Relaxed surfaces of ThReCo (Imma)

Miller indices refer to the conventional cell with roughly a = 5.7 Å, b = 5.2 Å, c = 7.8 Å. A slab's termination, or an adsorbate's site, needn't be the most stable one. Unless it was free, the lattice is the bulk crystal's, which may come from another functional.

A (101) slab (16 Co, 16 Re and 16 Th atoms, net moment 1.2 μB), relaxed in r2SCAN:
48
Lattice="5.066 0 0 0 9.5392 0 0 0 33.8104" pbc="T T F"
Co 3.799 7.148 8.115
Th 1.266 8.846 8.34
Th 3.799 3.996 8.46
Re 0.009 1.684 10.04
Re 2.524 1.684 10.04
Co 3.799 8.862 10.016
Co 1.266 4.063 10.087
Re 0.019 6.445 10.07
Re 2.514 6.445 10.07
Th 1.266 8.976 11.727
Th 3.799 4.139 11.792
Co 1.266 5.727 12.334
Co 3.799 1.005 12.357
Th 1.266 2.534 12.958
Th 3.799 7.313 12.966
Re 2.536 0.269 14.634
Re 5.063 0.269 14.634
Co 3.799 2.641 14.606
Re 2.534 5.039 14.628
Re 5.065 5.039 14.628
Co 1.266 7.433 14.655
Th 1.266 2.772 16.296
Th 3.799 7.531 16.312
Co 3.799 4.359 16.92
Co 1.266 9.072 16.893
Th 3.799 1.121 17.513
Th 1.266 5.899 17.498
Co 1.266 1.25 19.203
Re 0.003 3.624 19.178
Re 2.53 3.624 19.178
Co 3.799 5.998 19.158
Re 2.534 8.391 19.181
Re 5.065 8.391 19.181
Th 3.799 1.357 20.848
Th 1.266 6.121 20.847
Co 1.266 2.883 21.455
Co 3.799 7.706 21.477
Th 1.266 9.289 22.018
Th 3.799 4.455 22.086
Re 2.556 6.987 23.742
Re 5.043 6.987 23.742
Co 3.799 9.364 23.722
Re 2.54 2.196 23.768
Re 5.059 2.196 23.768
Co 1.266 4.545 23.812
Th 1.266 9.427 25.351
Th 3.799 4.558 25.478
Co 1.266 6.255 25.667

A (101) slab (16 Co, 16 Re and 16 Th atoms, net moment 0.1 μB), relaxed in r2SCAN with the first 24 atoms held:
48
Lattice="5.066 0 0 0 9.5392 0 0 0 33.258" pbc="T T F"
Co 3.799 0.997 12.397
Co 1.266 5.716 12.365
Th 1.266 2.543 12.98
Th 3.799 7.298 12.991
Co 3.799 2.642 14.63
Re 0 0.265 14.659
Re 2.533 0.265 14.659
Re 0 5.035 14.659
Re 2.533 5.035 14.659
Co 1.266 7.427 14.687
Th 1.266 2.771 16.327
Th 3.799 7.526 16.337
Co 1.266 9.072 16.921
Co 3.799 4.353 16.952
Th 3.799 1.116 17.546
Th 1.266 5.899 17.536
Co 1.266 1.244 19.243
Re 0 3.621 19.214
Re 2.533 3.621 19.214
Co 3.799 5.999 19.186
Re 0 8.391 19.214
Re 2.533 8.391 19.214
Th 3.799 1.343 20.893
Th 1.266 6.127 20.882
Co 3.799 7.175 8.13
Co 1.266 2.381 8.171
Th 1.266 8.815 8.322
Th 3.799 4.037 8.38
Re 2.551 1.654 10.088
Re 5.048 1.654 10.088
Co 1.266 4.092 10.116
Re 0.019 6.456 10.091
Re 2.514 6.456 10.091
Co 3.799 8.843 10.072
Th 3.799 4.15 11.791
Th 1.266 8.929 11.774
Co 1.266 2.88 21.487
Co 3.799 7.704 21.521
Th 3.799 4.47 22.086
Th 1.266 9.255 22.08
Re 2.537 2.224 23.797
Re 5.062 2.224 23.797
Co 1.266 4.601 23.824
Re 0.004 6.981 23.785
Re 2.529 6.981 23.785
Co 3.799 9.369 23.785
Th 3.799 4.666 25.38
Th 1.266 9.425 25.36

A (301) slab (24 Co, 24 Re and 24 Th atoms), relaxed in r2SCAN:
72
Lattice="5.066 0 0 0 23.724 0 0 0 26.5517" pbc="T T F"
Co 1.266 18.443 7.891
Th 1.266 22.975 8.223
Th 3.799 11.125 8.253
Co 3.799 14.161 8.933
Re 2.548 20.229 8.943
Re 5.05 20.229 8.943
Co 1.266 2.313 8.983
Re 0.001 8.389 8.957
Re 2.532 8.389 8.957
Th 3.799 17.382 9.114
Th 1.266 5.61 9.23
Th 1.266 15.034 9.416
Th 3.799 3.113 9.492
Co 1.266 10.413 9.825
Co 3.799 22.293 9.757
Co 3.799 6.698 10.486
Co 1.266 18.494 10.468
Re 0.004 0.639 10.595
Re 2.529 0.639 10.595
Re 2.536 12.526 10.594
Re 5.063 12.526 10.594
Co 3.799 14.748 11.347
Co 1.266 2.875 11.409
Th 3.799 9.825 11.445
Th 1.266 21.67 11.436
Th 1.266 7.89 11.781
Th 3.799 19.682 11.766
Re 0.004 5.071 12.104
Re 2.529 5.071 12.104
Re 2.536 16.906 12.098
Re 5.063 16.906 12.098
Co 1.266 10.989 12.514
Co 3.799 22.84 12.551
Th 3.799 2.334 12.914
Th 1.266 14.207 12.876
Co 3.799 7.288 13.256
Co 1.266 19.135 13.295
Th 1.266 0.366 13.637
Th 3.799 12.217 13.675
Co 1.266 3.584 14
Co 3.799 15.435 14.037
Re 2.537 21.352 14.447
Re 5.062 21.352 14.447
Re 0.003 9.518 14.453
Re 2.53 9.518 14.453
Th 1.266 6.742 14.785
Th 3.799 18.533 14.77
Th 3.799 4.754 15.115
Th 1.266 16.599 15.106
Co 3.799 23.549 15.142
Co 1.266 11.676 15.204
Re 2.537 2.061 15.956
Re 5.062 2.061 15.956
Re 0.003 13.897 15.958
Re 2.53 13.897 15.958
Co 3.799 7.93 16.083
Co 1.266 19.726 16.066
Co 3.799 16.011 16.726
Co 1.266 4.131 16.795
Th 3.799 11.39 17.135
Th 1.266 23.311 17.059
Th 3.799 20.814 17.321
Th 1.266 9.042 17.437
Co 3.799 0.387 17.569
Re 0.016 6.195 17.608
Re 2.517 6.195 17.608
Co 1.266 12.263 17.619
Re 2.534 18.035 17.594
Re 5.065 18.035 17.594
Th 3.799 3.45 18.328
Th 1.266 15.299 18.298
Co 3.799 7.982 18.66

A (103) slab (24 Co, 24 Re and 24 Th atoms), relaxed in r2SCAN:
72
Lattice="5.066 0 0 0 18.6314 0 0 0 29.5716" pbc="T T F"
Co 1.266 14.85 8.229
Th 1.266 10.066 8.542
Th 3.799 0.803 8.609
Th 3.799 15.833 8.899
Th 1.266 6.489 8.953
Co 3.799 8.219 9.089
Re 2.535 12.821 9.128
Re 5.064 12.821 9.128
Co 1.266 17.493 9.091
Re 2.543 3.558 9.174
Re 5.056 3.558 9.174
Co 3.799 10.74 10.093
Co 1.266 1.505 10.162
Th 1.266 15.091 11.028
Th 3.799 5.736 11.056
Re 0.019 8.722 11.195
Re 2.514 8.722 11.195
Re 2.548 18.066 11.195
Re 5.051 18.066 11.195
Co 3.799 13.421 11.337
Co 1.266 4.057 11.389
Th 3.799 2.395 11.647
Th 1.266 11.702 11.595
Co 1.266 6.674 12.405
Co 3.799 15.98 12.359
Th 1.266 1.552 13.409
Th 3.799 10.871 13.382
Co 1.266 9.172 13.555
Re 0.003 13.914 13.639
Re 2.53 13.914 13.639
Co 3.799 18.549 13.578
Re 2.535 4.592 13.666
Re 5.064 4.592 13.666
Th 3.799 7.564 13.842
Th 1.266 16.891 13.83
Co 3.799 2.467 14.788
Co 1.266 11.823 14.783
Th 1.266 6.726 15.729
Th 3.799 16.031 15.742
Re 2.536 0.376 15.932
Re 5.063 0.376 15.932
Re 0.002 9.698 15.906
Re 2.531 9.698 15.906
Co 3.799 5.118 16.016
Co 1.266 14.373 15.993
Th 1.266 3.419 16.19
Th 3.799 12.738 16.163
Co 3.799 7.615 17.167
Co 1.266 16.942 17.212
Th 1.266 11.895 17.925
Th 3.799 2.588 17.976
Co 1.266 0.869 18.235
Co 3.799 10.233 18.183
Re 2.552 5.568 18.377
Re 5.047 5.568 18.377
Re 0.015 14.855 18.377
Re 2.518 14.855 18.377
Th 1.266 8.554 18.516
Th 3.799 17.831 18.543
Co 3.799 12.785 19.409
Co 1.266 3.55 19.479
Re 0.002 1.468 20.443
Re 2.531 1.468 20.443
Re 0.01 10.732 20.398
Re 2.523 10.732 20.398
Co 1.266 6.071 20.483
Co 3.799 15.428 20.481
Th 3.799 7.801 20.62
Th 1.266 17.088 20.672
Th 3.799 4.223 21.03
Th 1.266 13.487 20.963
Co 3.799 18.071 21.342

A (001) slab (16 Co, 16 Re and 16 Th atoms), relaxed in r2SCAN with the first 18 atoms held:
48
Lattice="5.066 0 0 0 11.3167 0 0 0 30.0767" pbc="T T F"
Th 1.266 2.829 12.531
Th 1.266 8.488 12.531
Re 0 0 13.559
Re 2.533 0 13.559
Re 0 5.658 13.559
Re 2.533 5.658 13.559
Th 3.799 2.829 14.587
Th 3.799 8.488 14.587
Co 1.266 1.387 15.49
Co 1.266 4.271 15.49
Co 1.266 7.046 15.49
Co 1.266 9.93 15.49
Th 3.799 0 16.389
Th 3.799 5.658 16.389
Re 0 2.829 17.399
Re 2.533 2.829 17.399
Re 0 8.488 17.399
Re 2.533 8.488 17.399
Co 1.266 1.372 8.148
Co 1.266 4.286 8.148
Co 1.266 7.03 8.148
Co 1.266 9.945 8.148
Th 3.799 0 8.458
Th 3.799 5.658 8.458
Re 2.58 2.829 9.711
Re 5.019 2.829 9.711
Re 2.58 8.488 9.711
Re 5.019 8.488 9.711
Th 1.266 0 10.671
Th 1.266 5.658 10.671
Co 3.799 1.378 11.616
Co 3.799 4.28 11.616
Co 3.799 7.037 11.616
Co 3.799 9.939 11.616
Th 1.266 0 18.411
Th 1.266 5.658 18.411
Co 3.799 1.4 19.343
Co 3.799 4.258 19.343
Co 3.799 7.058 19.343
Co 3.799 9.917 19.343
Th 1.266 2.829 20.155
Th 1.266 8.488 20.155
Re 2.545 0 21.21
Re 5.054 0 21.21
Re 2.545 5.658 21.21
Re 5.054 5.658 21.21
Th 3.799 2.829 22.165
Th 3.799 8.488 22.165
